Relaxed structures: P63/mmc LiNbO2(0001) on Fm-3m SrS(100)

12 cells of LiNbO2(0001) on 5 of SrS(100), with [11-20] along [001]; the film is strained by +4.0% and +0.1% in the plane and −0.5% along its normal. The learned potential PET-MAD placed the film on the substrate, for up to three pairs of terminations. DFT then relaxed up to 6 Å on each side of the interface, with the rest of the substrate held and the rest of the film rigid, and the same atoms of each slab alone.

The interface (48 Li, 48 Nb, 96 O, 30 S and 30 Sr atoms), relaxed in r2SCAN+rVV10:
252
Lattice="4.2603 4.2603 0 -12.7808 8.5205 0 0 0 50.4" pbc="T T F"
S 0.004 0.003 6.709
S -4.257 4.264 6.709
S 0.004 4.264 6.709
S -8.517 8.524 6.709
S -4.257 8.524 6.709
Sr -2.126 2.133 6.755
Sr 2.134 2.133 6.755
Sr -6.387 6.393 6.755
Sr -2.126 6.393 6.755
Sr -6.387 10.653 6.755
Sr 0.005 0.004 9.697
S -2.127 2.134 9.712
S 2.133 2.134 9.712
Sr -4.255 4.264 9.697
Sr 0.005 4.264 9.697
S -6.387 6.395 9.712
S -2.127 6.395 9.712
Sr -8.516 8.524 9.697
Sr -4.255 8.524 9.697
S -6.387 10.655 9.712
S 0 0 12.719
Sr -2.13 2.13 12.719
Sr 2.13 2.13 12.719
S -4.26 4.26 12.719
S 0 4.26 12.719
Sr -6.39 6.39 12.719
Sr -2.13 6.39 12.719
S -8.521 8.521 12.719
S -4.26 8.521 12.719
Sr -6.39 10.651 12.719
Sr 0 0 15.731
S -2.13 2.13 15.731
S 2.13 2.13 15.731
Sr -4.26 4.26 15.731
Sr 0 4.26 15.731
S -6.39 6.39 15.731
S -2.13 6.39 15.731
Sr -8.521 8.521 15.731
Sr -4.26 8.521 15.731
S -6.39 10.651 15.731
Sr -2.096 2.169 18.724
Sr -6.414 6.343 18.728
Sr -10.652 10.63 18.692
Sr -6.386 10.665 18.691
S -4.255 4.258 18.826
S 0.043 4.297 18.776
Sr -2.123 6.386 18.782
S -8.499 8.524 18.757
S -4.293 8.477 18.773
S -8.533 12.766 18.757
S -1.987 2.219 21.64
S -10.669 10.58 21.59
S -6.362 10.709 21.593
S -6.513 6.281 21.657
Sr 0.231 4.317 21.801
S -2.112 6.389 21.803
Sr -4.461 8.464 21.78
Sr -8.476 8.596 21.826
Sr -8.555 12.68 21.837
Sr -4.254 4.241 22.047
Li -1.297 2.134 23.817
Li -7.284 6.385 23.826
Li -10.408 6.961 23.806
Li -10.941 10.134 23.803
Li -1.821 5.13 23.867
Li -2.424 7.694 23.871
O 0.509 2.609 24.714
O 2.704 4.778 24.749
O -8.666 7.545 24.659
O -11.482 8.331 24.663
O -3.646 8.985 24.698
O -2.268 3.402 24.765
O -5.121 4.024 24.772
O -0.191 5.434 24.779
O -2.979 6.173 24.832
O -5.813 6.872 24.833
O -6.528 9.708 24.79
O -9.381 10.422 24.763
Nb 0.086 0.954 26.035
Nb 2.223 3.111 26.028
Nb 1.493 5.931 26.048
Nb -7.005 8.075 26.047
Nb -9.837 8.774 26.022
Nb -4.878 10.174 26.042
Nb -7.735 10.899 26.025
Nb -0.615 3.804 26.081
Nb -3.472 4.512 26.09
Nb -6.283 5.224 26.091
Nb -1.317 6.64 26.12
Nb -4.183 7.349 26.08
O 2.696 4.749 27.349
O -8.667 7.586 27.336
O -11.501 8.293 27.328
O -9.381 10.435 27.342
O 0.578 2.607 27.352
O -2.279 3.317 27.379
O -5.106 4.04 27.405
O -0.127 5.446 27.394
O -2.998 6.168 27.41
O -5.837 6.897 27.392
O -3.7 9.008 27.37
O -6.547 9.731 27.357
Li -1.114 2.156 28.636
Li 1.028 4.291 28.642
Li -7.504 6.434 28.637
Li -10.347 7.133 28.618
Li -5.38 8.559 28.643
Li -8.212 9.271 28.629
Li -11.048 9.976 28.62
Li -8.922 12.099 28.628
Li -3.936 2.873 28.658
Li -1.831 4.999 28.661
Li -4.657 5.724 28.659
Li -2.542 7.844 28.657
O 0.05 1.002 29.913
O 2.18 3.133 29.913
O -0.66 3.843 29.913
O -3.5 4.553 29.913
O -6.34 5.263 29.913
O 1.47 5.973 29.913
O -1.37 6.683 29.913
O -4.21 7.393 29.913
O -7.05 8.103 29.913
O -9.89 8.813 29.913
O -4.92 10.233 29.913
O -7.76 10.943 29.913
Nb 0.528 2.654 31.226
Nb -2.313 3.364 31.226
Nb -5.153 4.074 31.226
Nb 2.658 4.784 31.226
Nb -0.182 5.494 31.226
Nb -3.023 6.204 31.226
Nb -5.863 6.914 31.226
Nb -8.703 7.624 31.226
Nb -11.543 8.334 31.226
Nb -3.733 9.044 31.226
Nb -6.573 9.754 31.226
Nb -9.413 10.464 31.226
O 0.05 0.999 32.54
O 2.181 3.129 32.54
O -0.66 3.839 32.54
O -3.5 4.549 32.54
O -6.34 5.259 32.54
O 1.47 5.969 32.54
O -1.37 6.679 32.54
O -4.21 7.389 32.54
O -7.05 8.099 32.54
O -9.89 8.809 32.54
O -4.92 10.229 32.54
O -7.76 10.939 32.54
Li -1.122 2.174 33.803
Li -3.962 2.884 33.803
Li 1.008 4.304 33.803
Li -1.832 5.014 33.803
Li -4.672 5.724 33.803
Li -7.512 6.434 33.803
Li -10.352 7.144 33.803
Li -2.542 7.854 33.803
Li -5.382 8.564 33.803
Li -8.222 9.274 33.803
Li -11.062 9.984 33.803
Li -8.932 12.114 33.803
O 0.547 2.636 35.071
O -2.293 3.346 35.071
O -5.133 4.057 35.071
O 2.677 4.767 35.071
O -0.163 5.477 35.071
O -3.003 6.187 35.071
O -5.843 6.897 35.071
O -8.683 7.607 35.071
O -11.524 8.317 35.071
O -3.713 9.027 35.071
O -6.553 9.737 35.071
O -9.393 10.447 35.071
Nb 0.07 0.985 36.382
Nb 2.2 3.115 36.382
Nb -0.64 3.825 36.382
Nb -3.481 4.535 36.382
Nb -6.321 5.245 36.382
Nb 1.49 5.955 36.382
Nb -1.35 6.665 36.382
Nb -4.191 7.375 36.382
Nb -7.031 8.085 36.382
Nb -9.871 8.795 36.382
Nb -4.901 10.215 36.382
Nb -7.741 10.925 36.382
O 0.547 2.639 37.694
O -2.294 3.349 37.694
O -5.134 4.059 37.694
O 2.677 4.77 37.694
O -0.163 5.48 37.694
O -3.004 6.19 37.694
O -5.844 6.9 37.694
O -8.684 7.61 37.694
O -11.524 8.32 37.694
O -3.714 9.03 37.694
O -6.554 9.74 37.694
O -9.394 10.45 37.694
Li -1.134 2.182 38.963
Li -3.948 2.894 38.955
Li 1.022 4.314 38.955
Li -1.844 5.022 38.963
Li -4.658 5.734 38.955
Li -7.524 6.442 38.963
Li -10.338 7.154 38.955
Li -2.554 7.863 38.963
Li -5.368 8.574 38.955
Li -8.235 9.283 38.963
Li -11.048 9.994 38.955
Li -8.944 12.123 38.963
O 0.019 1.008 40.187
O 2.193 3.151 40.229
O -0.691 3.848 40.187
O -3.487 4.572 40.229
O -6.372 5.268 40.187
O 1.483 5.992 40.229
O -1.401 6.688 40.187
O -4.197 7.412 40.229
O -7.082 8.108 40.187
O -9.877 8.832 40.229
O -4.907 10.252 40.229
O -7.792 10.948 40.187
Nb 0.505 2.659 41.484
Nb -5.175 4.08 41.484
Nb -0.205 5.5 41.484
Nb -5.885 6.92 41.484
Nb -11.566 8.34 41.484
Nb -6.595 9.76 41.484
Nb -2.305 3.38 41.559
Nb 2.666 4.801 41.559
Nb -3.015 6.221 41.559
Nb -8.695 7.641 41.559
Nb -3.725 9.061 41.559
Nb -9.405 10.481 41.559
O 0.071 1.023 42.787
O -0.639 3.863 42.787
O -6.319 5.283 42.787
O -1.349 6.703 42.787
O -7.029 8.123 42.787
O -7.739 10.963 42.787
O 2.133 3.122 42.868
O -3.547 4.542 42.868
O 1.423 5.962 42.868
O -4.257 7.382 42.868
O -9.938 8.802 42.868
O -4.967 10.222 42.868
Li -4.033 2.898 43.683
Li 0.937 4.318 43.683
Li -4.743 5.738 43.683
Li -10.424 7.158 43.683
Li -5.453 8.578 43.683
Li -11.134 9.998 43.683

The strained slab of P63/mmc LiNbO2(0001) alone (48 Li, 48 Nb and 96 O atoms), relaxed in r2SCAN+rVV10:
192
Lattice="4.2603 4.2603 0 -12.7808 8.5205 0 0 0 33.6" pbc="T T F"
Li -1.04 2.14 6.862
Li -1.75 4.98 6.862
Li -7.43 6.4 6.862
Li -2.46 7.82 6.862
Li -8.14 9.24 6.862
Li -8.85 12.08 6.862
O -2.213 3.34 7.713
O 2.757 4.76 7.713
O -2.923 6.181 7.713
O -8.604 7.601 7.713
O -3.633 9.021 7.713
O -9.314 10.441 7.713
O 0.534 2.589 7.793
O -5.146 4.009 7.793
O -0.176 5.429 7.793
O -5.856 6.849 7.793
O -11.537 8.269 7.793
O -6.566 9.689 7.793
Nb 2.219 3.076 9.023
Nb -3.462 4.496 9.023
Nb 1.508 5.916 9.023
Nb -4.172 7.336 9.023
Nb -9.852 8.756 9.023
Nb -4.882 10.177 9.023
Nb 0.112 0.953 9.088
Nb -0.598 3.793 9.088
Nb -6.279 5.213 9.088
Nb -1.308 6.633 9.088
Nb -6.989 8.053 9.088
Nb -7.699 10.893 9.088
O -2.281 3.311 10.349
O 2.689 4.731 10.349
O -2.991 6.152 10.349
O -8.672 7.572 10.349
O -3.701 8.992 10.349
O -9.382 10.412 10.349
O 0.591 2.611 10.38
O -5.09 4.031 10.38
O -0.119 5.451 10.38
O -5.8 6.871 10.38
O -11.48 8.291 10.38
O -6.51 9.711 10.38
Li -1.115 2.148 11.639
Li -3.928 2.863 11.632
Li 1.042 4.283 11.632
Li -1.825 4.989 11.639
Li -4.638 5.704 11.632
Li -7.505 6.409 11.639
Li -10.319 7.124 11.632
Li -2.535 7.829 11.639
Li -5.348 8.544 11.632
Li -8.215 9.249 11.639
Li -11.029 9.964 11.632
Li -8.925 12.089 11.639
O 0.062 0.986 12.908
O 2.193 3.116 12.908
O -0.648 3.826 12.908
O -3.488 4.536 12.908
O -6.328 5.246 12.908
O 1.482 5.956 12.908
O -1.358 6.666 12.908
O -4.198 7.376 12.908
O -7.038 8.086 12.908
O -9.878 8.796 12.908
O -4.908 10.216 12.908
O -7.748 10.926 12.908
Nb 0.54 2.637 14.221
Nb -2.301 3.347 14.221
Nb -5.141 4.057 14.221
Nb 2.67 4.767 14.221
Nb -0.17 5.477 14.221
Nb -3.011 6.187 14.221
Nb -5.851 6.897 14.221
Nb -8.691 7.607 14.221
Nb -11.531 8.317 14.221
Nb -3.721 9.027 14.221
Nb -6.561 9.738 14.221
Nb -9.401 10.447 14.221
O 0.062 0.982 15.535
O 2.193 3.112 15.535
O -0.648 3.822 15.535
O -3.488 4.532 15.535
O -6.328 5.242 15.535
O 1.483 5.952 15.535
O -1.358 6.662 15.535
O -4.198 7.372 15.535
O -7.038 8.082 15.535
O -9.878 8.793 15.535
O -4.908 10.213 15.535
O -7.748 10.923 15.535
Li -1.11 2.157 16.798
Li -3.95 2.867 16.798
Li 1.021 4.287 16.798
Li -1.82 4.997 16.798
Li -4.66 5.707 16.798
Li -7.5 6.417 16.798
Li -10.34 7.127 16.798
Li -2.53 7.837 16.798
Li -5.37 8.547 16.798
Li -8.21 9.257 16.798
Li -11.05 9.967 16.798
Li -8.92 12.097 16.798
O 0.559 2.62 18.066
O -2.281 3.33 18.066
O -5.121 4.04 18.066
O 2.69 4.75 18.066
O -0.151 5.46 18.066
O -2.991 6.17 18.066
O -5.831 6.88 18.066
O -8.671 7.59 18.066
O -11.511 8.3 18.066
O -3.701 9.01 18.066
O -6.541 9.72 18.066
O -9.381 10.43 18.066
Nb 0.082 0.968 19.377
Nb 2.212 3.098 19.377
Nb -0.628 3.808 19.377
Nb -3.468 4.518 19.377
Nb -6.309 5.228 19.377
Nb 1.502 5.938 19.377
Nb -1.338 6.648 19.377
Nb -4.178 7.358 19.377
Nb -7.019 8.068 19.377
Nb -9.859 8.778 19.377
Nb -4.889 10.198 19.377
Nb -7.729 10.909 19.377
O 0.559 2.623 20.689
O -2.281 3.333 20.689
O -5.122 4.043 20.689
O 2.689 4.753 20.689
O -0.151 5.463 20.689
O -2.992 6.173 20.689
O -5.832 6.883 20.689
O -8.672 7.593 20.689
O -11.512 8.303 20.689
O -3.701 9.013 20.689
O -6.542 9.723 20.689
O -9.382 10.433 20.689
Li -1.122 2.165 21.958
Li -3.936 2.877 21.95
Li 1.034 4.297 21.95
Li -1.832 5.006 21.958
Li -4.646 5.717 21.95
Li -7.512 6.426 21.958
Li -10.326 7.137 21.95
Li -2.542 7.846 21.958
Li -5.356 8.557 21.95
Li -8.222 9.266 21.958
Li -11.036 9.977 21.95
Li -8.932 12.106 21.958
O 0.031 0.991 23.182
O 2.206 3.135 23.224
O -0.679 3.831 23.182
O -3.475 4.555 23.224
O -6.36 5.251 23.182
O 1.495 5.975 23.224
O -1.389 6.671 23.182
O -4.185 7.395 23.224
O -7.07 8.091 23.182
O -9.865 8.815 23.224
O -4.895 10.235 23.224
O -7.78 10.931 23.182
Nb 0.517 2.643 24.479
Nb -5.163 4.063 24.479
Nb -0.193 5.483 24.479
Nb -5.873 6.903 24.479
Nb -11.554 8.323 24.479
Nb -6.583 9.743 24.479
Nb -2.293 3.364 24.554
Nb 2.678 4.784 24.554
Nb -3.003 6.204 24.554
Nb -8.683 7.624 24.554
Nb -3.713 9.044 24.554
Nb -9.393 10.464 24.554
O 0.084 1.006 25.782
O -0.627 3.846 25.782
O -6.307 5.266 25.782
O -1.337 6.686 25.782
O -7.017 8.106 25.782
O -7.727 10.947 25.782
O 2.145 3.105 25.863
O -3.535 4.525 25.863
O 1.435 5.945 25.863
O -4.245 7.365 25.863
O -9.926 8.785 25.863
O -4.955 10.205 25.863
Li -4.021 2.881 26.678
Li 0.949 4.301 26.678
Li -4.731 5.721 26.678
Li -10.412 7.141 26.678
Li -5.441 8.562 26.678
Li -11.122 9.982 26.678
